Relaxed structures from a DFT study of B at the coincidence interface of Mo(110) with Ti-terminated TiN(111)

They can include metastable forms and reference structures, such as a clean host or a free molecule. Learned potentials proposed many of the starting structures, and made any amorphous part.

A periodic cell (BMo84N39Ti52), relaxed in r2SCAN with the first 40 atoms held:
176
Lattice="7.2762 2.5725 0 -1.819 12.8626 0 1.4082 1.3979 23.1221" pbc="T T T"
N 3.259 3.461 18.85
N 6.189 3.461 18.849
N 0.016 13.747 18.849
N 1.681 6.017 18.855
N 4.643 6.024 18.851
N 7.595 6.029 18.851
N 3.031 8.578 18.867
N 5.992 8.583 18.862
N 7.358 11.148 18.868
N 1.496 11.155 18.86
N 4.421 11.15 18.865
N 2.935 13.741 18.851
N 5.852 13.734 18.855
Ti 1.846 2.611 20.042
Ti 4.768 2.605 20.049
Ti 3.209 5.189 20.025
Ti 6.176 5.189 20.032
Ti 1.546 7.737 20.031
Ti 4.521 7.745 20.024
Ti 7.502 7.755 20.022
Ti 2.92 10.304 20.05
Ti 5.861 10.306 20.041
Ti -0.001 10.304 20.053
Ti 1.472 12.885 20.053
Ti 4.369 12.88 20.054
Ti 5.852 15.462 20.052
Mo 3.229 3.897 22.427
Mo 5.931 3.897 22.409
Mo 2.426 6.517 22.389
Mo 5.132 6.501 22.402
Mo 7.82 6.482 22.423
Mo 1.534 9.121 22.399
Mo 4.26 9.118 22.399
Mo 6.982 9.105 22.392
Mo 0.562 11.66 22.371
Mo 3.323 11.675 22.378
Mo 6.073 11.687 22.39
Mo -0.437 14.193 22.389
Mo 2.311 14.204 22.375
Mo 5.072 14.217 22.37
Mo 0.958 1.256 1.488
Mo 0.063 3.834 1.517
Mo 2.78 3.833 1.51
Mo 5.506 3.83 1.5
Mo 1.902 6.406 1.502
Mo 4.622 6.406 1.515
Mo 0.986 8.986 1.465
Mo 3.722 8.983 1.473
Mo 6.452 8.979 1.486
Mo 0.055 11.554 1.461
Mo 2.79 11.558 1.458
Mo 5.526 11.558 1.46
Mo 1.869 14.118 1.478
Mo 4.598 14.122 1.466
Mo 1.886 2.558 3.715
Mo 4.608 2.561 3.707
Mo 0.979 5.129 3.714
Mo 3.709 5.128 3.717
Mo 6.437 5.129 3.719
Mo 0.073 7.703 3.693
Mo 2.8 7.702 3.698
Mo 5.526 7.703 3.708
Mo -0.838 10.277 3.679
Mo 1.894 10.277 3.683
Mo 4.621 10.275 3.687
Mo 0.973 12.854 3.69
Mo 3.706 12.851 3.686
Mo 5.517 15.424 3.7
Mo 0.986 1.29 5.946
Mo 1.894 6.421 5.932
Mo 4.621 6.425 5.943
Mo 0.992 8.998 5.902
Mo 3.715 8.994 5.917
Mo 6.445 8.993 5.926
Mo 0.078 11.585 5.911
Mo 2.801 11.585 5.91
Mo 5.537 11.577 5.9
Mo 1.897 14.154 5.934
Mo 4.623 14.157 5.917
Mo 0.069 3.855 5.95
Mo 2.795 3.858 5.955
Mo 5.528 3.859 5.951
Mo 0.073 7.713 8.113
Mo 2.782 7.699 8.131
Mo -0.782 10.345 8.069
Mo 1.916 10.3 8.106
Mo 4.628 10.3 8.075
Mo 3.745 12.886 8.12
Mo 1.896 2.577 8.188
Mo 4.632 2.579 8.176
Mo 0.957 5.14 8.184
Mo 3.7 5.137 8.182
Mo 6.435 5.145 8.189
Mo 5.512 7.718 8.166
Mo 1.007 12.892 8.15
Mo 5.549 15.46 8.161
Mo 5.672 11.73 10.185
Mo 3.624 8.927 10.324
Mo 0.155 11.639 10.348
Mo 2.816 11.621 10.306
Mo 1.033 1.302 10.403
Mo 2.774 3.838 10.403
Mo 5.541 3.855 10.405
Mo 1.801 6.376 10.376
Mo 4.546 6.382 10.387
Mo 7.283 6.41 10.4
Mo 1 9.022 10.364
Mo 6.344 9.008 10.394
Mo 1.975 14.177 10.389
Mo 4.717 14.207 10.351
B 4.465 10.655 11.429
Ti 1.81 2.599 12.725
Ti 4.713 2.586 12.725
Ti 0.342 5.186 12.74
Ti 3.274 5.178 12.729
Ti 6.186 5.179 12.726
Ti 4.354 12.772 12.692
Ti 1.416 12.87 12.729
Ti 5.783 15.441 12.723
Ti 1.701 7.737 12.758
Ti 4.665 7.754 12.758
Ti 0.036 10.293 12.759
Ti 2.978 10.267 12.869
Ti 6.005 10.301 12.863
N 3.259 1.73 13.923
N 1.777 4.323 13.916
N 4.698 4.316 13.916
N 7.614 4.309 13.92
N 3.179 6.896 13.92
N 6.118 6.901 13.917
N 0.003 12.014 13.93
N 2.938 12.011 13.946
N 5.89 12.024 13.95
N 4.355 14.571 13.911
N 0.237 6.881 13.954
N 1.539 9.433 13.976
N 4.537 9.444 13.997
Ti 3.226 3.452 15.125
Ti 6.148 3.456 15.122
Ti 1.707 6.03 15.139
Ti 4.638 6.029 15.131
Ti 7.573 6.031 15.127
Ti -0.022 13.738 15.12
Ti 2.912 13.729 15.113
Ti 5.837 13.738 15.121
Ti 0.139 8.594 15.174
Ti 3.078 8.59 15.169
Ti 6.04 8.59 15.168
Ti 1.495 11.166 15.151
Ti 4.46 11.167 15.176
N 1.792 2.593 16.383
N 4.72 2.591 16.382
N 3.203 5.159 16.386
N 6.137 5.163 16.382
N 1.629 7.728 16.407
N 4.58 7.73 16.398
N 7.535 7.731 16.392
N 0.056 10.309 16.408
N 3.001 10.307 16.415
N 5.95 10.303 16.417
N 1.475 12.885 16.395
N 4.403 12.885 16.401
N 5.825 15.456 16.388
Ti 1.748 4.306 17.648
Ti 3.124 6.867 17.649
Ti 6.076 6.871 17.648
Ti 4.694 4.308 17.652
Ti 7.631 4.311 17.652
Ti 1.562 9.438 17.658
Ti 4.502 9.433 17.66
Ti 7.448 9.438 17.651
Ti 0.045 12.02 17.654
Ti 2.971 12.017 17.657
Ti 5.901 12.014 17.659
Ti 1.468 14.601 17.653
Ti 4.395 14.596 17.65

A periodic cell (BMo84N39Ti52), relaxed in r2SCAN with the first 40 atoms held:
176
Lattice="7.2762 2.5725 0 -1.819 12.8626 0 1.4082 1.3979 23.1221" pbc="T T T"
N 3.259 3.461 18.85
N 6.189 3.461 18.849
N 0.016 13.747 18.849
N 1.681 6.017 18.855
N 4.643 6.024 18.851
N 7.595 6.029 18.851
N 3.031 8.578 18.867
N 5.992 8.583 18.862
N 7.358 11.148 18.868
N 1.496 11.155 18.86
N 4.421 11.15 18.865
N 2.935 13.741 18.851
N 5.852 13.734 18.855
Ti 1.846 2.611 20.042
Ti 4.768 2.605 20.049
Ti 3.209 5.189 20.025
Ti 6.176 5.189 20.032
Ti 1.546 7.737 20.031
Ti 4.521 7.745 20.024
Ti 7.502 7.755 20.022
Ti 2.92 10.304 20.05
Ti 5.861 10.306 20.041
Ti -0.001 10.304 20.053
Ti 1.472 12.885 20.053
Ti 4.369 12.88 20.054
Ti 5.852 15.462 20.052
Mo 3.229 3.897 22.427
Mo 5.931 3.897 22.409
Mo 2.426 6.517 22.389
Mo 5.132 6.501 22.402
Mo 7.82 6.482 22.423
Mo 1.534 9.121 22.399
Mo 4.26 9.118 22.399
Mo 6.982 9.105 22.392
Mo 0.562 11.66 22.371
Mo 3.323 11.675 22.378
Mo 6.073 11.687 22.39
Mo -0.437 14.193 22.389
Mo 2.311 14.204 22.375
Mo 5.072 14.217 22.37
Mo 0.973 1.257 1.49
Mo 0.079 3.834 1.517
Mo 2.796 3.833 1.511
Mo 5.52 3.831 1.499
Mo 1.916 6.407 1.5
Mo 4.637 6.409 1.514
Mo 0.998 8.986 1.465
Mo 3.734 8.985 1.472
Mo 6.467 8.982 1.485
Mo 0.066 11.556 1.461
Mo 2.802 11.56 1.46
Mo 5.538 11.562 1.461
Mo 1.882 14.12 1.478
Mo 4.612 14.124 1.468
Mo 1.913 2.556 3.717
Mo 4.636 2.559 3.712
Mo 1.005 5.13 3.713
Mo 3.735 5.127 3.716
Mo 6.463 5.127 3.718
Mo 0.096 7.705 3.692
Mo 2.824 7.705 3.699
Mo 5.552 7.703 3.702
Mo -0.814 10.28 3.685
Mo 1.917 10.28 3.68
Mo 4.647 10.279 3.686
Mo 0.996 12.853 3.695
Mo 3.73 12.855 3.687
Mo 5.541 15.425 3.703
Mo 1.02 1.287 5.949
Mo 0.11 3.853 5.945
Mo 1.934 6.421 5.93
Mo 4.659 6.423 5.935
Mo 1.026 9.007 5.902
Mo 3.758 9.001 5.905
Mo 6.48 8.996 5.92
Mo 0.111 11.586 5.915
Mo 2.846 11.588 5.908
Mo 5.568 11.587 5.911
Mo 1.937 14.154 5.943
Mo 4.665 14.156 5.932
Mo 2.835 3.856 5.954
Mo 5.562 3.859 5.957
Mo 0.124 7.726 8.077
Mo 2.845 7.714 8.117
Mo 5.553 7.693 8.133
Mo -0.753 10.313 8.121
Mo 4.695 10.304 8.111
Mo 1.996 10.351 8.063
Mo 1.938 2.576 8.19
Mo 4.678 2.579 8.189
Mo 1.01 5.144 8.172
Mo 3.736 5.137 8.188
Mo 6.479 5.136 8.184
Mo 1.053 12.892 8.156
Mo 3.792 12.892 8.153
Mo 5.594 15.445 8.175
Mo 1.192 9.185 10.173
Mo 6.391 8.908 10.322
Mo 5.626 11.601 10.34
Mo 0.233 11.651 10.343
Mo 2.947 11.651 10.342
Mo 1.073 1.296 10.405
Mo 2.808 3.846 10.404
Mo 5.58 3.852 10.407
Mo 1.846 6.439 10.388
Mo 4.587 6.379 10.377
Mo 7.34 6.391 10.392
Mo 3.784 9.018 10.367
Mo 2.023 14.179 10.402
Mo 4.78 14.182 10.384
B 0.087 7.989 11.4
Ti 1.811 2.611 12.727
Ti 4.708 2.601 12.727
Ti 0.321 5.2 12.745
Ti 3.262 5.189 12.732
Ti 6.184 5.182 12.727
Ti 0 10.206 12.697
Ti 1.413 12.87 12.726
Ti 4.333 12.869 12.737
Ti 5.792 15.45 12.727
Ti 1.674 7.745 12.844
Ti 4.643 7.742 12.752
Ti 2.976 10.3 12.759
Ti 5.908 10.275 12.891
N 3.25 1.736 13.923
N 1.763 4.332 13.916
N 4.693 4.324 13.918
N 7.612 4.315 13.919
N 3.168 6.887 13.945
N 6.108 6.902 13.918
N 1.541 9.46 13.942
N -0.005 12 13.912
N 2.923 12.018 13.932
N 4.353 14.592 13.926
N 0.197 6.881 13.995
N 4.472 9.436 13.976
N 5.865 12.017 13.953
Ti 3.218 3.459 15.125
Ti 6.146 3.453 15.124
Ti 4.634 6.031 15.136
Ti 7.563 6.032 15.127
Ti 1.487 11.167 15.121
Ti -0.028 13.746 15.122
Ti 2.898 13.739 15.121
Ti 5.835 13.73 15.116
Ti 1.693 6.025 15.159
Ti 0.117 8.6 15.178
Ti 3.068 8.601 15.167
Ti 6.012 8.593 15.172
Ti 4.423 11.171 15.158
N 1.788 2.593 16.383
N 4.715 2.595 16.385
N 3.194 5.163 16.388
N 6.135 5.164 16.385
N 1.614 7.732 16.413
N 4.569 7.73 16.403
N 7.522 7.733 16.394
N 0.054 10.314 16.402
N 2.986 10.31 16.408
N 5.937 10.309 16.415
N 1.469 12.883 16.391
N 4.397 12.886 16.399
N 5.822 15.455 16.385
Ti 3.12 6.871 17.649
Ti 0.042 12.02 17.649
Ti 1.746 4.304 17.65
Ti 4.691 4.31 17.651
Ti 7.63 4.31 17.654
Ti 6.073 6.873 17.651
Ti 1.555 9.439 17.657
Ti 4.497 9.437 17.656
Ti 7.444 9.437 17.659
Ti 2.968 12.016 17.653
Ti 5.897 12.013 17.657
Ti 1.466 14.6 17.654
Ti 4.393 14.597 17.652

A periodic cell (BMo84N39Ti52), relaxed in r2SCAN with the first 40 atoms held:
176
Lattice="7.2762 2.5725 0 -1.819 12.8626 0 1.4082 1.3979 23.1221" pbc="T T T"
N 3.259 3.461 18.85
N 6.189 3.461 18.849
N 0.016 13.747 18.849
N 1.681 6.017 18.855
N 4.643 6.024 18.851
N 7.595 6.029 18.851
N 3.031 8.578 18.867
N 5.992 8.583 18.862
N 7.358 11.148 18.868
N 1.496 11.155 18.86
N 4.421 11.15 18.865
N 2.935 13.741 18.851
N 5.852 13.734 18.855
Ti 1.846 2.611 20.042
Ti 4.768 2.605 20.049
Ti 3.209 5.189 20.025
Ti 6.176 5.189 20.032
Ti 1.546 7.737 20.031
Ti 4.521 7.745 20.024
Ti 7.502 7.755 20.022
Ti 2.92 10.304 20.05
Ti 5.861 10.306 20.041
Ti -0.001 10.304 20.053
Ti 1.472 12.885 20.053
Ti 4.369 12.88 20.054
Ti 5.852 15.462 20.052
Mo 3.229 3.897 22.427
Mo 5.931 3.897 22.409
Mo 2.426 6.517 22.389
Mo 5.132 6.501 22.402
Mo 7.82 6.482 22.423
Mo 1.534 9.121 22.399
Mo 4.26 9.118 22.399
Mo 6.982 9.105 22.392
Mo 0.562 11.66 22.371
Mo 3.323 11.675 22.378
Mo 6.073 11.687 22.39
Mo -0.437 14.193 22.389
Mo 2.311 14.204 22.375
Mo 5.072 14.217 22.37
Mo 0.945 1.252 1.486
Mo 0.048 3.833 1.517
Mo 2.766 3.833 1.507
Mo 5.491 3.829 1.496
Mo 1.887 6.406 1.501
Mo 4.605 6.408 1.512
Mo 0.974 8.984 1.465
Mo 3.708 8.981 1.474
Mo 6.438 8.98 1.487
Mo 0.044 11.55 1.461
Mo 2.779 11.555 1.46
Mo 5.514 11.557 1.462
Mo 1.856 14.115 1.476
Mo 4.588 14.119 1.465
Mo 1.86 2.555 3.709
Mo 4.587 2.558 3.699
Mo 0.952 5.133 3.711
Mo 3.682 5.131 3.712
Mo 6.41 5.131 3.709
Mo 0.048 7.702 3.697
Mo 2.772 7.704 3.704
Mo 5.499 7.704 3.708
Mo -0.861 10.272 3.684
Mo 1.871 10.272 3.686
Mo 4.6 10.273 3.69
Mo 0.95 12.845 3.688
Mo 3.682 12.845 3.687
Mo 5.496 15.419 3.694
Mo 0.947 1.29 5.924
Mo 0.031 3.857 5.942
Mo 2.757 3.862 5.939
Mo 5.488 3.86 5.935
Mo 1.855 6.428 5.937
Mo 4.58 6.428 5.939
Mo 0.949 8.997 5.924
Mo 3.679 8.996 5.928
Mo 6.408 8.997 5.934
Mo 0.045 11.568 5.909
Mo 2.773 11.565 5.907
Mo 5.498 11.565 5.914
Mo 1.856 14.148 5.923
Mo 4.586 14.148 5.917
Mo 4.566 2.601 8.137
Mo 0.023 7.719 8.14
Mo -0.867 10.304 8.112
Mo 1.863 10.284 8.125
Mo 4.582 10.284 8.126
Mo 0.972 12.892 8.1
Mo 3.675 12.856 8.11
Mo 5.511 15.46 8.118
Mo 1.847 2.583 8.167
Mo 0.927 5.142 8.171
Mo 3.655 5.147 8.172
Mo 6.388 5.149 8.167
Mo 2.746 7.717 8.151
Mo 5.475 7.717 8.167
Mo 4.474 14.272 10.229
Mo 0.132 11.643 10.264
Mo 2.803 11.606 10.347
Mo 5.502 11.602 10.349
Mo 0.969 1.301 10.365
Mo 2.727 3.843 10.394
Mo 5.473 3.888 10.393
Mo 1.78 6.396 10.38
Mo 4.51 6.392 10.381
Mo 7.258 6.4 10.39
Mo 0.946 8.981 10.379
Mo 3.622 8.98 10.388
Mo 6.34 8.954 10.385
Mo 1.86 14.175 10.372
B 5.91 13.457 11.491
Ti 1.804 2.582 12.719
Ti 4.695 2.591 12.721
Ti 0.358 5.173 12.73
Ti 3.279 5.173 12.722
Ti 6.193 5.165 12.726
Ti 4.691 7.744 12.745
Ti 5.808 15.369 12.714
Ti 1.725 7.742 12.762
Ti 3.048 10.293 12.775
Ti 6.017 10.29 12.774
Ti 4.385 12.847 12.815
Ti 1.446 12.861 12.756
Ti 0.087 10.257 12.862
N 3.263 1.724 13.927
N 1.783 4.315 13.912
N 4.705 4.31 13.915
N 7.622 4.291 13.915
N 0.239 6.892 13.92
N 3.196 6.894 13.915
N 6.131 6.894 13.91
N 4.557 9.456 13.933
N 4.365 14.584 13.936
N 1.62 9.436 13.972
N 0.035 12.007 13.962
N 2.95 12.002 13.967
N 5.921 11.999 13.996
Ti 6.159 3.447 15.118
Ti 3.229 3.45 15.119
Ti 1.713 6.03 15.131
Ti 4.65 6.025 15.129
Ti 7.577 6.031 15.125
Ti 3.109 8.594 15.149
Ti 6.049 8.598 15.139
Ti -0.013 13.746 15.126
Ti 2.915 13.733 15.139
Ti 0.164 8.574 15.176
Ti 1.538 11.158 15.168
Ti 4.47 11.156 15.16
Ti 5.865 13.735 15.169
N 1.797 2.593 16.384
N 4.724 2.595 16.387
N 3.205 5.161 16.381
N 6.143 5.163 16.38
N 1.645 7.726 16.403
N 4.595 7.726 16.392
N 7.539 7.731 16.385
N 0.074 10.302 16.418
N 3.02 10.3 16.414
N 5.964 10.3 16.406
N 1.48 12.882 16.403
N 4.411 12.879 16.411
N 5.83 15.457 16.396
Ti 1.75 4.305 17.645
Ti 3.125 6.869 17.644
Ti 6.079 6.873 17.645
Ti 4.695 4.311 17.65
Ti 7.632 4.31 17.651
Ti 1.566 9.434 17.657
Ti 4.509 9.431 17.654
Ti 7.452 9.432 17.65
Ti 0.05 12.021 17.661
Ti 2.979 12.017 17.661
Ti 5.907 12.009 17.661
Ti 1.472 14.602 17.657
Ti 4.398 14.598 17.659

A periodic cell (BMo84N39Ti52), relaxed in r2SCAN with the first 40 atoms held:
176
Lattice="7.2762 2.5725 0 -1.819 12.8626 0 1.4082 1.3979 23.1221" pbc="T T T"
N 3.259 3.461 18.85
N 6.189 3.461 18.849
N 0.016 13.747 18.849
N 1.681 6.017 18.855
N 4.643 6.024 18.851
N 7.595 6.029 18.851
N 3.031 8.578 18.867
N 5.992 8.583 18.862
N 7.358 11.148 18.868
N 1.496 11.155 18.86
N 4.421 11.15 18.865
N 2.935 13.741 18.851
N 5.852 13.734 18.855
Ti 1.846 2.611 20.042
Ti 4.768 2.605 20.049
Ti 3.209 5.189 20.025
Ti 6.176 5.189 20.032
Ti 1.546 7.737 20.031
Ti 4.521 7.745 20.024
Ti 7.502 7.755 20.022
Ti 2.92 10.304 20.05
Ti 5.861 10.306 20.041
Ti -0.001 10.304 20.053
Ti 1.472 12.885 20.053
Ti 4.369 12.88 20.054
Ti 5.852 15.462 20.052
Mo 3.229 3.897 22.427
Mo 5.931 3.897 22.409
Mo 2.426 6.517 22.389
Mo 5.132 6.501 22.402
Mo 7.82 6.482 22.423
Mo 1.534 9.121 22.399
Mo 4.26 9.118 22.399
Mo 6.982 9.105 22.392
Mo 0.562 11.66 22.371
Mo 3.323 11.675 22.378
Mo 6.073 11.687 22.39
Mo -0.437 14.193 22.389
Mo 2.311 14.204 22.375
Mo 5.072 14.217 22.37
Mo 0.987 1.257 1.489
Mo 0.093 3.838 1.516
Mo 2.812 3.834 1.51
Mo 5.535 3.832 1.5
Mo -0.797 6.411 1.484
Mo 1.931 6.411 1.499
Mo 4.651 6.409 1.512
Mo 1.011 8.991 1.465
Mo 3.746 8.986 1.472
Mo 0.082 11.558 1.463
Mo 2.813 11.562 1.46
Mo 5.55 11.564 1.462
Mo 1.897 14.122 1.48
Mo 4.626 14.125 1.469
Mo 1.939 2.556 3.715
Mo 4.663 2.558 3.712
Mo 1.031 5.131 3.705
Mo 3.761 5.13 3.715
Mo 6.489 5.127 3.716
Mo 0.124 7.71 3.69
Mo 2.848 7.707 3.697
Mo 5.578 7.706 3.703
Mo -0.789 10.284 3.685
Mo 1.942 10.283 3.686
Mo 4.671 10.283 3.683
Mo 1.02 12.854 3.699
Mo 3.753 12.855 3.691
Mo 5.569 15.424 3.707
Mo 0.149 3.853 5.938
Mo 2.877 3.854 5.946
Mo 1.97 6.426 5.923
Mo 4.7 6.422 5.932
Mo 1.06 9.016 5.914
Mo 3.793 9.01 5.905
Mo 6.525 9.003 5.907
Mo 0.155 11.586 5.929
Mo 2.877 11.59 5.913
Mo 5.614 11.592 5.906
Mo 1.97 14.152 5.945
Mo 4.705 14.156 5.939
Mo 1.056 1.288 5.953
Mo 5.603 3.857 5.954
Mo 1.054 5.119 8.135
Mo 0.196 7.735 8.118
Mo 2.897 7.726 8.082
Mo 5.623 7.716 8.121
Mo 2.023 10.314 8.119
Mo 4.771 10.355 8.059
Mo 3.832 12.897 8.15
Mo 1.984 2.566 8.184
Mo 4.719 2.581 8.186
Mo 3.788 5.145 8.174
Mo 6.519 5.137 8.187
Mo -0.7 10.32 8.152
Mo 1.097 12.877 8.171
Mo 5.639 15.446 8.185
Mo 3.985 9.202 10.164
Mo 1.902 6.333 10.327
Mo 3.015 11.664 10.335
Mo 5.728 11.658 10.344
Mo 1.113 1.294 10.408
Mo 2.867 3.832 10.396
Mo 5.617 3.856 10.405
Mo 4.646 6.436 10.375
Mo 7.386 6.388 10.381
Mo 1.148 9.014 10.372
Mo 6.573 9.014 10.367
Mo 0.297 11.616 10.375
Mo 2.06 14.172 10.402
Mo 4.824 14.193 10.395
B 2.968 7.923 11.383
Ti 1.811 2.613 12.727
Ti 4.708 2.614 12.727
Ti 0.299 5.173 12.749
Ti 3.241 5.215 12.734
Ti 6.172 5.192 12.726
Ti 2.932 10.22 12.707
Ti -0.017 10.296 12.748
Ti 1.416 12.879 12.729
Ti 4.325 12.871 12.73
Ti 5.787 15.465 12.728
Ti 4.611 7.755 12.817
Ti 5.922 10.307 12.758
Ti 1.559 7.715 12.915
N 3.247 1.743 13.922
N 1.754 4.332 13.919
N 4.678 4.334 13.915
N 7.605 4.324 13.919
N 6.094 6.893 13.938
N 4.472 9.466 13.932
N -0.008 12.021 13.928
N 2.914 12.003 13.912
N 5.846 12.024 13.934
N 4.343 14.598 13.924
N 0.128 6.867 13.98
N 3.128 6.891 13.993
N 1.52 9.454 13.962
Ti 3.208 3.462 15.124
Ti 6.137 3.459 15.124
Ti 4.62 6.032 15.149
Ti 7.558 6.031 15.134
Ti 1.485 11.161 15.122
Ti 4.416 11.17 15.122
Ti -0.031 13.744 15.123
Ti 2.891 13.745 15.121
Ti 5.819 13.742 15.123
Ti 1.667 6.022 15.174
Ti 0.077 8.607 15.165
Ti 3.052 8.606 15.18
Ti 5.996 8.608 15.159
N 1.785 2.595 16.386
N 4.711 2.595 16.384
N 3.183 5.164 16.392
N 6.125 5.167 16.386
N 1.601 7.739 16.414
N 4.555 7.734 16.408
N 7.508 7.733 16.4
N 0.046 10.315 16.403
N 2.985 10.316 16.403
N 5.92 10.311 16.408
N 1.466 12.884 16.389
N 4.391 12.883 16.393
N 5.816 15.459 16.387
Ti 6.068 6.877 17.649
Ti 2.965 12.017 17.648
Ti 1.743 4.305 17.655
Ti 4.688 4.309 17.652
Ti 7.627 4.313 17.653
Ti 3.114 6.87 17.658
Ti 1.552 9.439 17.657
Ti 4.491 9.439 17.656
Ti 7.439 9.441 17.655
Ti 0.04 12.021 17.651
Ti 5.892 12.014 17.653
Ti 1.465 14.6 17.654
Ti 4.392 14.598 17.653

A periodic cell (BMo84N39Ti52), relaxed in r2SCAN with the first 40 atoms held:
176
Lattice="7.2762 2.5725 0 -1.819 12.8626 0 1.4082 1.3979 23.1221" pbc="T T T"
N 3.259 3.461 18.85
N 6.189 3.461 18.849
N 0.016 13.747 18.849
N 1.681 6.017 18.855
N 4.643 6.024 18.851
N 7.595 6.029 18.851
N 3.031 8.578 18.867
N 5.992 8.583 18.862
N 7.358 11.148 18.868
N 1.496 11.155 18.86
N 4.421 11.15 18.865
N 2.935 13.741 18.851
N 5.852 13.734 18.855
Ti 1.846 2.611 20.042
Ti 4.768 2.605 20.049
Ti 3.209 5.189 20.025
Ti 6.176 5.189 20.032
Ti 1.546 7.737 20.031
Ti 4.521 7.745 20.024
Ti 7.502 7.755 20.022
Ti 2.92 10.304 20.05
Ti 5.861 10.306 20.041
Ti -0.001 10.304 20.053
Ti 1.472 12.885 20.053
Ti 4.369 12.88 20.054
Ti 5.852 15.462 20.052
Mo 3.229 3.897 22.427
Mo 5.931 3.897 22.409
Mo 2.426 6.517 22.389
Mo 5.132 6.501 22.402
Mo 7.82 6.482 22.423
Mo 1.534 9.121 22.399
Mo 4.26 9.118 22.399
Mo 6.982 9.105 22.392
Mo 0.562 11.66 22.371
Mo 3.323 11.675 22.378
Mo 6.073 11.687 22.39
Mo -0.437 14.193 22.389
Mo 2.311 14.204 22.375
Mo 5.072 14.217 22.37
Mo 0.935 1.25 1.487
Mo 0.036 3.833 1.514
Mo 2.755 3.83 1.507
Mo 5.481 3.826 1.496
Mo 1.874 6.406 1.5
Mo 4.595 6.405 1.515
Mo 0.964 8.982 1.466
Mo 3.696 8.981 1.475
Mo 6.426 8.979 1.486
Mo 0.036 11.549 1.461
Mo 2.769 11.554 1.46
Mo 5.505 11.556 1.46
Mo 1.847 14.114 1.474
Mo 4.579 14.117 1.466
Mo 1.843 2.556 3.704
Mo 4.569 2.554 3.699
Mo 0.932 5.132 3.709
Mo 3.662 5.132 3.708
Mo 6.391 5.127 3.712
Mo 0.026 7.703 3.699
Mo 2.751 7.704 3.703
Mo 5.479 7.706 3.705
Mo -0.878 10.27 3.685
Mo 1.853 10.271 3.688
Mo 4.579 10.273 3.692
Mo 0.931 12.843 3.691
Mo 3.665 12.843 3.687
Mo 5.477 15.416 3.693
Mo 0.915 1.282 5.928
Mo -0.002 3.861 5.933
Mo 2.728 3.859 5.933
Mo 5.464 3.861 5.927
Mo 1.825 6.428 5.934
Mo 4.551 6.428 5.938
Mo 0.921 8.996 5.926
Mo 3.652 8.996 5.929
Mo 6.375 9 5.933
Mo 0.015 11.562 5.911
Mo 2.741 11.564 5.915
Mo 5.466 11.57 5.924
Mo 1.83 14.145 5.92
Mo 4.567 14.137 5.915
Mo 1.79 2.6 8.131
Mo 4.564 2.596 8.118
Mo -0.014 7.718 8.14
Mo 1.828 10.283 8.124
Mo 4.54 10.292 8.136
Mo 0.905 12.849 8.111
Mo 3.645 12.876 8.127
Mo 6.377 12.856 8.137
Mo 5.476 15.455 8.114
Mo 0.886 5.149 8.165
Mo 3.618 5.148 8.163
Mo 6.353 5.151 8.167
Mo 2.711 7.718 8.157
Mo 5.436 7.716 8.164
Mo 1.67 14.289 10.204
Mo 0.056 11.609 10.341
Mo 2.758 11.618 10.347
Mo 4.632 14.188 10.311
Mo 0.882 1.298 10.381
Mo 2.667 3.886 10.392
Mo 5.446 3.856 10.369
Mo 1.737 6.388 10.374
Mo 4.475 6.389 10.382
Mo 7.206 6.402 10.387
Mo 0.869 8.994 10.389
Mo 3.582 8.961 10.392
Mo 6.293 8.968 10.379
Mo 5.475 11.565 10.373
B 3.041 13.479 11.495
Ti 4.729 2.511 12.716
Ti 1.796 2.592 12.718
Ti 0.363 5.171 12.723
Ti 3.287 5.166 12.728
Ti 6.18 5.155 12.718
Ti 4.703 7.742 12.738
Ti 1.745 7.74 12.754
Ti 0.092 10.287 12.774
Ti 3.06 10.281 12.774
Ti 6.044 10.301 12.769
Ti 1.47 12.853 12.79
Ti 5.81 15.433 12.75
Ti 4.438 12.818 12.877
N 3.269 1.723 13.929
N 1.788 4.312 13.912
N 4.709 4.295 13.913
N 7.626 4.299 13.923
N 0.258 6.889 13.916
N 3.201 6.893 13.909
N 6.137 6.889 13.909
N 1.61 9.45 13.939
N 4.569 9.456 13.928
N 0.03 12.002 13.959
N 2.987 11.994 13.996
N 5.961 11.997 13.984
N 4.393 14.579 13.968
Ti 3.237 3.448 15.118
Ti 6.161 3.457 15.127
Ti 1.72 6.024 15.131
Ti 4.651 6.032 15.127
Ti 7.582 6.024 15.12
Ti 3.113 8.592 15.143
Ti 6.057 8.599 15.133
Ti -0.007 13.733 15.132
Ti 0.171 8.588 15.151
Ti 4.501 11.139 15.179
Ti 1.534 11.154 15.155
Ti 2.935 13.735 15.167
Ti 5.885 13.73 15.167
N 1.8 2.594 16.384
N 4.727 2.595 16.393
N 3.209 5.16 16.38
N 6.145 5.163 16.381
N 1.651 7.724 16.397
N 4.596 7.73 16.388
N 7.543 7.731 16.382
N 0.086 10.3 16.414
N 3.023 10.299 16.409
N 5.979 10.296 16.408
N 1.485 12.879 16.408
N 4.421 12.875 16.417
N 5.835 15.455 16.399
Ti 1.752 4.308 17.647
Ti 4.695 4.309 17.649
Ti 3.129 6.867 17.644
Ti 6.079 6.872 17.642
Ti 7.455 9.435 17.646
Ti 7.636 4.313 17.655
Ti 1.572 9.432 17.656
Ti 4.509 9.428 17.653
Ti 0.055 12.021 17.662
Ti 2.98 12.013 17.662
Ti 5.91 12.009 17.66
Ti 1.472 14.602 17.659
Ti 4.403 14.598 17.662
